Relaxed structures: Fm-3m Pd(111) on R-3m Ca2PI(10-14)

17 cells of Pd(111) on 3 of Ca2PI(10-14), with [3-41] along [3-2-1-1]; the film is strained by +3.0% and −0.7% in the plane and −0.9% along its normal. The learned potential PET-MAD placed the film on the substrate, for up to three pairs of terminations. DFT then relaxed up to 6 Å on each side of the interface, with the rest of the substrate held and the rest of the film rigid, and the same atoms of each slab alone.

The interface (Ca36I18P18Pd102), relaxed in r2SCAN+rVV10:
174
Lattice="4.289 8.8878 0 -8.578 8.8878 0 0 0 43.2" pbc="T T F"
I -2.145 3.005 7.11
I -6.434 11.893 7.11
I -2.145 11.893 7.11
Ca -4.289 5.642 7.157
Ca 0 5.642 7.157
P -6.434 7.388 7.244
P -2.144 7.388 7.244
P 2.144 7.388 7.244
Ca -4.289 14.529 7.157
Ca 0 0.368 7.467
Ca -4.289 9.256 7.467
Ca 0 9.256 7.467
Ca -6.434 7.644 10.068
Ca -2.145 7.644 10.068
Ca 2.144 7.644 10.068
P 0 0.621 10.299
I -4.29 5.045 10.328
I -0.001 5.045 10.328
P -4.289 9.509 10.299
P 0 9.509 10.299
I -4.29 13.932 10.328
Ca -2.144 2.474 10.504
Ca -6.433 11.362 10.504
Ca -2.144 11.362 10.504
Ca 0 0.82 13.122
Ca -4.289 9.708 13.122
Ca 0 9.708 13.122
P -2.144 2.679 13.366
I -6.434 7.122 13.366
I -2.144 7.122 13.366
I 2.144 7.122 13.366
P -6.433 11.566 13.366
P -2.144 11.566 13.366
Ca -4.289 4.537 13.61
Ca 0 4.537 13.61
Ca -4.289 13.425 13.61
Ca -2.144 2.89 16.206
Ca -6.434 11.778 16.206
Ca -2.144 11.778 16.206
I 0 0.304 16.45
P -4.289 4.748 16.45
P 0 4.748 16.45
I -4.289 9.192 16.45
I 0 9.192 16.45
P -4.289 13.636 16.45
Ca -2.144 6.606 16.694
Ca 2.144 6.607 16.694
Ca -2.144 15.494 16.694
Ca -4.283 4.955 19.256
Ca -0.028 4.976 19.255
Ca -4.286 13.832 19.271
I -2.107 2.257 19.437
I -2.179 11.183 19.442
P -2.187 6.842 19.541
P 2.161 6.795 19.548
I -6.451 11.135 19.488
P -6.429 6.83 19.597
Ca 0.001 8.632 19.778
Ca -4.3 8.637 19.864
Ca -4.302 17.475 19.904
I -0.097 4.343 22.312
I 0.076 13.189 22.313
I -4.298 13.216 22.385
Ca -6.384 6.677 22.512
Ca 2.019 6.778 22.484
Ca -2.131 6.901 22.492
P -0.012 8.837 22.494
Ca 2.131 10.708 22.716
Ca -2.058 10.832 22.678
Ca -6.509 10.927 22.72
P -4.328 8.852 23.221
P -4.282 17.616 23.203
Pd -0.033 8.786 24.803
Pd 0.191 1.492 24.902
Pd -4.553 7.153 24.866
Pd 2.702 8.303 24.907
Pd -2.756 9.269 24.944
Pd -4.844 14.547 24.935
Pd -0.784 4.074 24.994
Pd -3.554 4.587 24.989
Pd -7.36 7.749 24.954
Pd -5.551 9.793 24.997
Pd -3.821 11.906 24.984
Pd -2.066 13.999 25.034
Pd 0.951 6.17 25.059
Pd -1.031 11.421 25.13
Pd -6.595 12.474 25.082
Pd -1.772 6.668 25.16
Pd 1.68 10.903 25.257
Pd -4.793 5.636 27.222
Pd 2.539 6.654 27.219
Pd -5.817 8.21 27.229
Pd -1.267 9.751 27.222
Pd -4.028 10.332 27.243
Pd -6.797 10.818 27.22
Pd -3.296 15.043 27.238
Pd -4.31 17.648 27.244
Pd -0.955 2.474 27.279
Pd 0.749 4.577 27.305
Pd -2.023 5.046 27.284
Pd -0.25 7.193 27.283
Pd -3.072 7.711 27.272
Pd 1.494 9.213 27.261
Pd -2.294 12.425 27.298
Pd -5.035 12.949 27.269
Pd 0.461 11.921 27.37
Pd 0.54 2.958 29.484
Pd -2.24 3.476 29.501
Pd 2.295 5.067 29.482
Pd -0.496 5.577 29.491
Pd -3.272 6.098 29.47
Pd -6.041 6.633 29.462
Pd 1.285 7.658 29.468
Pd -1.505 8.192 29.471
Pd -4.283 8.725 29.466
Pd -7.048 9.243 29.459
Pd 3.042 9.76 29.479
Pd 0.262 10.268 29.484
Pd -2.499 10.805 29.477
Pd -5.277 11.33 29.469
Pd -0.755 12.924 29.503
Pd -3.524 13.438 29.483
Pd -4.524 16.044 29.461
Pd 0.288 1.376 31.685
Pd -0.721 3.99 31.685
Pd -3.496 4.513 31.685
Pd 1.045 6.081 31.685
Pd -1.73 6.604 31.685
Pd -4.505 7.127 31.685
Pd -7.28 7.649 31.685
Pd 2.811 8.172 31.685
Pd 0.036 8.695 31.685
Pd -2.739 9.218 31.685
Pd -5.514 9.741 31.685
Pd 1.802 10.786 31.685
Pd -0.973 11.309 31.685
Pd -3.748 11.832 31.685
Pd -6.524 12.355 31.685
Pd -1.982 13.923 31.685
Pd -4.757 14.446 31.685
Pd -0.952 2.39 33.878
Pd 0.814 4.482 33.878
Pd -1.961 5.004 33.878
Pd -4.736 5.527 33.878
Pd 2.58 6.573 33.878
Pd -0.195 7.096 33.878
Pd -2.97 7.619 33.878
Pd -5.746 8.141 33.878
Pd 1.571 9.187 33.878
Pd -1.204 9.71 33.878
Pd -3.979 10.232 33.878
Pd -6.755 10.755 33.878
Pd 0.562 11.801 33.878
Pd -2.213 12.324 33.878
Pd -4.989 12.847 33.878
Pd -3.223 14.938 33.878
Pd -4.232 17.552 33.878
Pd 0.578 2.884 36.106
Pd -2.198 3.406 36.106
Pd 2.344 4.975 36.106
Pd -0.432 5.498 36.106
Pd -3.207 6.021 36.106
Pd -5.982 6.543 36.106
Pd 1.334 7.589 36.106
Pd -1.441 8.112 36.106
Pd -4.216 8.635 36.106
Pd -6.991 9.157 36.106
Pd 3.1 9.68 36.106
Pd 0.325 10.203 36.106
Pd -2.45 10.726 36.106
Pd -5.225 11.249 36.106
Pd -0.684 12.817 36.106
Pd -3.459 13.34 36.106
Pd -4.468 15.954 36.106

The strained slab of Fm-3m Pd(111) alone (Pd102), relaxed in r2SCAN+rVV10:
102
Lattice="4.289 8.8878 0 -8.578 8.8878 0 0 0 25.6" pbc="T T F"
Pd 0.212 1.485 7.276
Pd -0.795 4.099 7.277
Pd -3.574 4.624 7.278
Pd 0.969 6.191 7.276
Pd -1.805 6.713 7.275
Pd -4.581 7.235 7.276
Pd -7.358 7.76 7.277
Pd 2.734 8.284 7.277
Pd -0.04 8.805 7.277
Pd -2.815 9.326 7.277
Pd -5.59 9.848 7.276
Pd 1.722 10.9 7.276
Pd -1.051 11.42 7.277
Pd -3.825 11.94 7.277
Pd -6.6 12.464 7.276
Pd -2.062 14.034 7.277
Pd -4.835 14.556 7.277
Pd -1.024 2.481 9.505
Pd 0.742 4.573 9.505
Pd -2.034 5.094 9.505
Pd -4.811 5.618 9.506
Pd 2.507 6.665 9.505
Pd -0.269 7.186 9.505
Pd -3.043 7.707 9.505
Pd -5.818 8.232 9.505
Pd 1.498 9.28 9.505
Pd -1.277 9.801 9.505
Pd -4.052 10.322 9.505
Pd -6.826 10.846 9.504
Pd 0.488 11.892 9.506
Pd -2.288 12.415 9.506
Pd -5.062 12.938 9.505
Pd -3.297 15.03 9.506
Pd -4.305 17.644 9.505
Pd 0.516 2.958 11.704
Pd -2.26 3.481 11.704
Pd 2.281 5.05 11.704
Pd -0.494 5.572 11.704
Pd -3.269 6.095 11.704
Pd -6.045 6.619 11.704
Pd 1.271 7.664 11.704
Pd -1.504 8.186 11.704
Pd -4.279 8.709 11.704
Pd -7.053 9.233 11.703
Pd 3.038 9.755 11.704
Pd 0.263 10.277 11.704
Pd -2.512 10.8 11.704
Pd -5.287 11.324 11.704
Pd -0.747 12.892 11.704
Pd -3.522 13.415 11.704
Pd -4.531 16.03 11.704
Pd 0.289 1.351 13.904
Pd -0.72 3.965 13.904
Pd -3.495 4.487 13.904
Pd 1.046 6.056 13.904
Pd -1.729 6.579 13.904
Pd -4.504 7.101 13.904
Pd -7.28 7.624 13.904
Pd 2.812 8.147 13.904
Pd 0.037 8.67 13.904
Pd -2.738 9.193 13.904
Pd -5.513 9.716 13.904
Pd 1.803 10.761 13.904
Pd -0.972 11.284 13.904
Pd -3.747 11.807 13.904
Pd -6.523 12.329 13.904
Pd -1.981 13.898 13.904
Pd -4.757 14.421 13.904
Pd -0.951 2.365 16.098
Pd 0.815 4.456 16.098
Pd -1.96 4.979 16.098
Pd -4.736 5.502 16.098
Pd 2.581 6.548 16.098
Pd -0.194 7.071 16.098
Pd -2.97 7.593 16.098
Pd -5.745 8.116 16.098
Pd 1.572 9.162 16.098
Pd -1.203 9.684 16.098
Pd -3.979 10.207 16.098
Pd -6.754 10.73 16.098
Pd 0.563 11.776 16.098
Pd -2.213 12.299 16.098
Pd -4.988 12.821 16.098
Pd -3.222 14.913 16.098
Pd -4.231 17.527 16.098
Pd 0.578 2.858 18.325
Pd -2.197 3.381 18.325
Pd 2.344 4.95 18.325
Pd -0.431 5.473 18.325
Pd -3.206 5.995 18.325
Pd -5.981 6.518 18.325
Pd 1.335 7.564 18.325
Pd -1.44 8.087 18.325
Pd -4.215 8.609 18.325
Pd -6.991 9.132 18.325
Pd 3.101 9.655 18.325
Pd 0.326 10.178 18.325
Pd -2.449 10.701 18.325
Pd -5.224 11.223 18.325
Pd -0.683 12.792 18.325
Pd -3.458 13.315 18.325
Pd -4.468 15.929 18.325
